Relaxed structures: Rh4SiP

In Rh4SiP, one P atom in 4 was replaced by Cl, As or Se. All runs used one cell of 24 atoms, in which the atoms and the lattice relaxed.

Rh4SiP (R-3m), relaxed in PBEsol:
{"group": "R-3m", "cell": {"a": 3.906, "c": 19.052}, "sites": [["P", "3b", 0, 0, 0.5], ["Rh", "6c", 0, 0, 0.1271], ["Rh", "6c", 0, 0, 0.3771], ["Si", "3a", 0, 0, 0]]}

Rh4SiP (R-3m), relaxed in r2SCAN+D3(BJ)-ATM:
{"group": "R-3m", "cell": {"a": 3.914, "c": 19.068}, "sites": [["P", "3b", 0, 0, 0.5], ["Rh", "6c", 0, 0, 0.127], ["Rh", "6c", 0, 0, 0.377], ["Si", "3a", 0, 0, 0]]}

Rh4SiP (R-3m), relaxed in HSE06:
{"group": "R-3m", "cell": {"a": 3.9, "c": 19.018}, "sites": [["P", "3b", 0, 0, 0.5], ["Rh", "6c", 0, 0, 0.1271], ["Rh", "6c", 0, 0, 0.3773], ["Si", "3a", 0, 0, 0]]}

Rh4SiP (R-3m), relaxed in HISS:
{"group": "R-3m", "cell": {"a": 3.883, "c": 18.943}, "sites": [["P", "3b", 0, 0, 0.5], ["Rh", "6c", 0, 0, 0.1271], ["Rh", "6c", 0, 0, 0.3773], ["Si", "3a", 0, 0, 0]]}

Cl substituting for P in Rh4SiP (R-3m), 1 in 4, relaxed in r2SCAN:
{"group": "R-3m", "cell": {"a": 7.871, "c": 19.14}, "sites": [["Cl", "3a", 0, 0, 0], ["P", "9e", 0, 0.5, 0], ["Rh", "6c", 0, 0, 0.124], ["Rh", "6c", 0, 0, 0.3728], ["Rh", "18h", 0.0011, 0.5006, 0.877], ["Rh", "18h", 0.0034, 0.5017, 0.3734], ["Si", "3b", 0, 0, 0.5], ["Si", "9d", 0, 0.5, 0.5]]}

Cl substituting for P in Rh4SiP (R-3m), 1 in 4, relaxed in PBEsol:
{"group": "R-3m", "cell": {"a": 7.834, "c": 19.052}, "sites": [["Cl", "3a", 0, 0, 0], ["P", "9e", 0, 0.5, 0], ["Rh", "6c", 0, 0, 0.1235], ["Rh", "6c", 0, 0, 0.3727], ["Rh", "18h", 0.0012, 0.5006, 0.8771], ["Rh", "18h", 0.0024, 0.5012, 0.3732], ["Si", "3b", 0, 0, 0.5], ["Si", "9d", 0, 0.5, 0.5]]}

Cl substituting for P in Rh4SiP (R-3m), 1 in 4, relaxed in r2SCAN+D3(BJ)-ATM:
{"group": "R-3m", "cell": {"a": 7.852, "c": 19.094}, "sites": [["Cl", "3a", 0, 0, 0], ["P", "9e", 0, 0.5, 0], ["Rh", "6c", 0, 0, 0.1239], ["Rh", "6c", 0, 0, 0.3728], ["Rh", "18h", 0.0011, 0.5006, 0.877], ["Rh", "18h", 0.0032, 0.5016, 0.3734], ["Si", "3b", 0, 0, 0.5], ["Si", "9d", 0, 0.5, 0.5]]}

Cl substituting for P in Rh4SiP (R-3m), 1 in 4, relaxed in HSE06:
{"group": "R-3m", "cell": {"a": 7.826, "c": 19.009}, "sites": [["Cl", "3a", 0, 0, 0], ["P", "9e", 0, 0.5, 0], ["Rh", "6c", 0, 0, 0.1232], ["Rh", "6c", 0, 0, 0.3725], ["Rh", "18h", 0.0016, 0.5008, 0.8772], ["Rh", "18h", 0.0021, 0.5011, 0.3731], ["Si", "3b", 0, 0, 0.5], ["Si", "9d", 0, 0.5, 0.5]]}

Cl substituting for P in Rh4SiP (R-3m), 1 in 4, relaxed in HISS:
{"group": "R-3m", "cell": {"a": 7.796, "c": 18.931}, "sites": [["Cl", "3a", 0, 0, 0], ["P", "9e", 0, 0.5, 0], ["Rh", "6c", 0, 0, 0.1231], ["Rh", "6c", 0, 0, 0.3724], ["Rh", "18h", 0.0018, 0.5009, 0.8773], ["Rh", "18h", 0.0021, 0.501, 0.373], ["Si", "3b", 0, 0, 0.5], ["Si", "9d", 0, 0.5, 0.5]]}

As substituting for P in Rh4SiP (R-3m), 1 in 4, relaxed in r2SCAN:
{"group": "R-3m", "cell": {"a": 7.878, "c": 19.204}, "sites": [["As", "3a", 0, 0, 0], ["P", "9e", 0, 0.5, 0], ["Rh", "6c", 0, 0, 0.1258], ["Rh", "6c", 0, 0, 0.3736], ["Rh", "18h", 0.0011, 0.5006, 0.1231], ["Rh", "18h", 0.0066, 0.5033, 0.3738], ["Si", "3b", 0, 0, 0.5], ["Si", "9d", 0, 0.5, 0.5]]}

As substituting for P in Rh4SiP (R-3m), 1 in 4, relaxed in PBEsol:
{"group": "R-3m", "cell": {"a": 7.844, "c": 19.143}, "sites": [["As", "3a", 0, 0, 0], ["P", "9e", 0, 0.5, 0], ["Rh", "6c", 0, 0, 0.1257], ["Rh", "6c", 0, 0, 0.3735], ["Rh", "18h", 0.0012, 0.5006, 0.123], ["Rh", "18h", 0.0065, 0.5033, 0.3737], ["Si", "3b", 0, 0, 0.5], ["Si", "9d", 0, 0.5, 0.5]]}

As substituting for P in Rh4SiP (R-3m), 1 in 4, relaxed in r2SCAN+D3(BJ)-ATM:
{"group": "R-3m", "cell": {"a": 7.859, "c": 19.162}, "sites": [["As", "3a", 0, 0, 0], ["P", "9e", 0, 0.5, 0], ["Rh", "6c", 0, 0, 0.1259], ["Rh", "6c", 0, 0, 0.3736], ["Rh", "18h", 0.0012, 0.5006, 0.1231], ["Rh", "18h", 0.0066, 0.5033, 0.3738], ["Si", "3b", 0, 0, 0.5], ["Si", "9d", 0, 0.5, 0.5]]}

As substituting for P in Rh4SiP (R-3m), 1 in 4, relaxed in HSE06:
{"group": "R-3m", "cell": {"a": 7.835, "c": 19.093}, "sites": [["As", "3a", 0, 0, 0], ["P", "9e", 0, 0.5, 0], ["Rh", "6c", 0, 0, 0.1257], ["Rh", "6c", 0, 0, 0.3734], ["Rh", "18h", 0.0011, 0.5006, 0.1229], ["Rh", "18h", 0.0063, 0.5031, 0.3736], ["Si", "3b", 0, 0, 0.5], ["Si", "9d", 0, 0.5, 0.5]]}

As substituting for P in Rh4SiP (R-3m), 1 in 4, relaxed in HISS:
{"group": "R-3m", "cell": {"a": 7.801, "c": 19.016}, "sites": [["As", "3a", 0, 0, 0], ["P", "9e", 0, 0.5, 0], ["Rh", "6c", 0, 0, 0.1256], ["Rh", "6c", 0, 0, 0.3734], ["Rh", "18h", 0.0011, 0.5006, 0.1228], ["Rh", "18h", 0.0062, 0.5031, 0.3736], ["Si", "3b", 0, 0, 0.5], ["Si", "9d", 0, 0.5, 0.5]]}

Se substituting for P in Rh4SiP (R-3m), 1 in 4, relaxed in r2SCAN:
{"group": "R-3m", "cell": {"a": 7.88, "c": 19.225}, "sites": [["P", "9e", 0, 0.5, 0], ["Rh", "6c", 0, 0, 0.1256], ["Rh", "6c", 0, 0, 0.3734], ["Rh", "18h", 0.0007, 0.5003, 0.123], ["Rh", "18h", 0.0062, 0.5031, 0.3738], ["Se", "3a", 0, 0, 0], ["Si", "3b", 0, 0, 0.5], ["Si", "9d", 0, 0.5, 0.5]]}

Se substituting for P in Rh4SiP (R-3m), 1 in 4, relaxed in PBEsol:
{"group": "R-3m", "cell": {"a": 7.846, "c": 19.149}, "sites": [["P", "9e", 0, 0.5, 0], ["Rh", "6c", 0, 0, 0.1255], ["Rh", "6c", 0, 0, 0.3733], ["Rh", "18h", 0.0006, 0.5003, 0.1229], ["Rh", "18h", 0.0059, 0.5029, 0.3737], ["Se", "3a", 0, 0, 0], ["Si", "3b", 0, 0, 0.5], ["Si", "9d", 0, 0.5, 0.5]]}

Se substituting for P in Rh4SiP (R-3m), 1 in 4, relaxed in r2SCAN+D3(BJ)-ATM:
{"group": "R-3m", "cell": {"a": 7.861, "c": 19.18}, "sites": [["P", "9e", 0, 0.5, 0], ["Rh", "6c", 0, 0, 0.1256], ["Rh", "6c", 0, 0, 0.3734], ["Rh", "18h", 0.0007, 0.5003, 0.123], ["Rh", "18h", 0.0061, 0.5031, 0.3738], ["Se", "3a", 0, 0, 0], ["Si", "3b", 0, 0, 0.5], ["Si", "9d", 0, 0.5, 0.5]]}

Se substituting for P in Rh4SiP (R-3m), 1 in 4, relaxed in HSE06:
{"group": "R-3m", "cell": {"a": 7.833, "c": 19.116}, "sites": [["P", "9e", 0, 0.5, 0], ["Rh", "6c", 0, 0, 0.1253], ["Rh", "6c", 0, 0, 0.3732], ["Rh", "18h", 0.0005, 0.5003, 0.1228], ["Rh", "18h", 0.0054, 0.5027, 0.3736], ["Se", "3a", 0, 0, 0], ["Si", "3b", 0, 0, 0.5], ["Si", "9d", 0, 0.5, 0.5]]}

Se substituting for P in Rh4SiP (R-3m), 1 in 4, relaxed in HISS:
{"group": "R-3m", "cell": {"a": 7.8, "c": 19.036}, "sites": [["P", "9e", 0, 0.5, 0], ["Rh", "6c", 0, 0, 0.1251], ["Rh", "6c", 0, 0, 0.3731], ["Rh", "18h", 0.0005, 0.5002, 0.1227], ["Rh", "18h", 0.0052, 0.5026, 0.3735], ["Se", "3a", 0, 0, 0], ["Si", "3b", 0, 0, 0.5], ["Si", "9d", 0, 0.5, 0.5]]}
